Computed properties of Sr3TiGeO7 (I4mm)

Sr3TiGeO7 was modelled from Sr3MnSnO7 (I4mm; itself a constructed crystal) by replacing Mn by Ti, then replacing Sn by Ge.

The geometry is from HSE06 (our DFT code, 420 eV cutoff) under symmetry constraints. Values from r2SCAN (our DFT code) and the machine-learned potential MACE-MPA-0+D3(BJ) follow a separate relaxation.

Computing times, on virtual CPUs of a shared AMD EPYC server
Method | k-points | One run
HSE06 (our DFT code) | 7×7×7 | 72 s on 8 CPUs
r2SCAN (our DFT code) | 7×7×7 | 1.7 min on 1 CPU
r2SCAN+rVV10 (our DFT code) | 7×7×7 | 43 s on 1 CPU
HLE17 (VASP) | 7×7×7 | not given
HSEsol (our DFT code) | 4×4×4 | 58 s on 2 CPUs
MACE-MPA-0+D3(BJ) | n/a | under 1 s on 1 CPU
One run is the wall time to compute the 12-atom cell from scratch, at fixed geometry with those k-points, plus any analysis of its bands, orbitals and charges, which differs between methods. Semilocal runs correct the energies, forces and stresses of HSEsol (our DFT code) for a coarse k-mesh, and a single run's time leaves them out.

data_Sr3TiGeO7
_symmetry_space_group_name_H-M 'I4mm'
_symmetry_Int_Tables_number 107
_cell_length_a 3.866
_cell_length_b 3.866
_cell_length_c 20.028
_cell_angle_alpha 90
_cell_angle_beta 90
_cell_angle_gamma 90
loop_
_atom_site_label
_atom_site_fract_x
_atom_site_fract_y
_atom_site_fract_z
O1 0 0 0.4878
O2 0 0 0.6843
O3 0 0 0.8712
O4 0 0.5 0.0853
O5 0 0.5 0.2764
Ti1 0 0 0.5838
Sr1 0 0 0.9952
Sr2 0 0 0.1833
Sr3 0 0 0.3627
Ge1 0 0 0.7776

Ti has 6 O at 1.92 to 2.01 Å; Ge has 6 O at 1.87 to 1.93 Å.

Property | Method and value
Band gap (eV) | HSE06 gives 3.46, r2SCAN gives 2.29
Formation energy (eV/atom) | HSE06 gives −2.813, r2SCAN gives −2.995, MACE-MPA-0+D3(BJ) gives −2.984
Volume per atom (Å³) | HSE06 gives 12.48, r2SCAN gives 12.55, MACE-MPA-0+D3(BJ) gives 12.66
Bulk modulus (GPa) | MACE-MPA-0+D3(BJ) gives 144
Harmonic-mean electron mass (m_e) | HSE06 gives 0.609, r2SCAN gives 0.644
Harmonic-mean hole mass (m_e) | HSE06 gives 1.46, r2SCAN gives 1.59

In HSE06 the gap is indirect.

At 0 K, PBEsol in our DFT code finds no imaginary vibration at the zone centre.